Relaxed crystal structures

Hf(CN2)2 (P42/mnm), relaxed in r2SCAN:
{"group": "P4_2/mnm", "cell": {"a": 8.41, "c": 3.372}, "sites": [["Hf", "2a", 0, 0, 0], ["N", "4f", 0.1789, 0.1789, 0], ["C", "4f", 0.2785, 0.2785, 0], ["N", "4f", 0.3837, 0.3837, 0]]}

Zr(CN2)2 (P42/mnm), relaxed in r2SCAN:
{"group": "P4_2/mnm", "cell": {"a": 8.46, "c": 3.42}, "sites": [["Zr", "2a", 0, 0, 0], ["N", "4f", 0.1797, 0.1797, 0], ["C", "4f", 0.2789, 0.2789, 0], ["N", "4f", 0.3834, 0.3834, 0]]}

Hf2(CN2)N2 (Immm), relaxed in r2SCAN:
{"group": "Immm", "cell": {"a": 3.359, "b": 4.165, "c": 14.706}, "sites": [["C", "2a", 0, 0, 0], ["N", "4i", 0, 0, 0.083], ["Hf", "4j", 0.5, 0, 0.1901], ["N", "4i", 0, 0, 0.2779]]}

Lu2(CN2)3 (C2/m), relaxed in r2SCAN:
{"group": "C2/m", "cell": {"a": 14.513, "b": 3.562, "c": 6.354, "beta": 82.17}, "sites": [["C", "2a", 0, 0, 0], ["N", "4i", 0.0679, 0, 0.0943], ["Lu", "4i", 0.6583, 0, 0.1749], ["N", "4i", 0.2649, 0, 0.1781], ["C", "4i", 0.3128, 0, 0.3296], ["N", "4i", 0.3577, 0, 0.4729]]}

Hf(CN2)2 (C2/c), relaxed in r2SCAN:
{"group": "C2/c", "cell": {"a": 9.612, "b": 8.273, "c": 5.925, "beta": 104.4}, "sites": [["Hf", "4e", 0, 0.1128, 0.25], ["N", "8f", 0.8802, 0.0729, 0.8892], ["C", "8f", 0.7648, 0.1432, 0.8032], ["N", "8f", 0.6543, 0.2122, 0.7253]]}

Si2(CN2)N2 (P42/m), relaxed in r2SCAN:
{"group": "P4_2/m", "cell": {"a": 9.343, "c": 2.945}, "sites": [["Si", "4j", 0.1937, 0.0279, 0], ["N", "4j", 0.1111, 0.8596, 0], ["N", "4j", 0.372, 0.0083, 0], ["C", "2d", 0.5, 0, 0]]}

Hf(CN2)2 (P21/c), relaxed in r2SCAN:
{"group": "P2_1/c", "cell": {"a": 9.193, "b": 8.917, "c": 8.6, "beta": 81.83}, "sites": [["Hf", "2a", 0, 0, 0], ["Hf", "4e", 0.3354, -0.0003, 0.1313], ["N", "4e", 0.4607, 0.8742, 0.9355], ["C", "4e", 0.4279, 0.7606, 0.8639], ["N", "4e", 0.3995, 0.6516, 0.794], ["N", "4e", 0.1273, 0.8754, 0.1501], ["C", "4e", 0.0982, 0.762, 0.2348], ["N", "4e", 0.0713, 0.6546, 0.3149], ["N", "4e", 0.21, 0.1148, 0.9628], ["C", "4e", 0.2453, 0.2267, 0.8799], ["N", "4e", 0.2763, 0.3345, 0.8002]]}
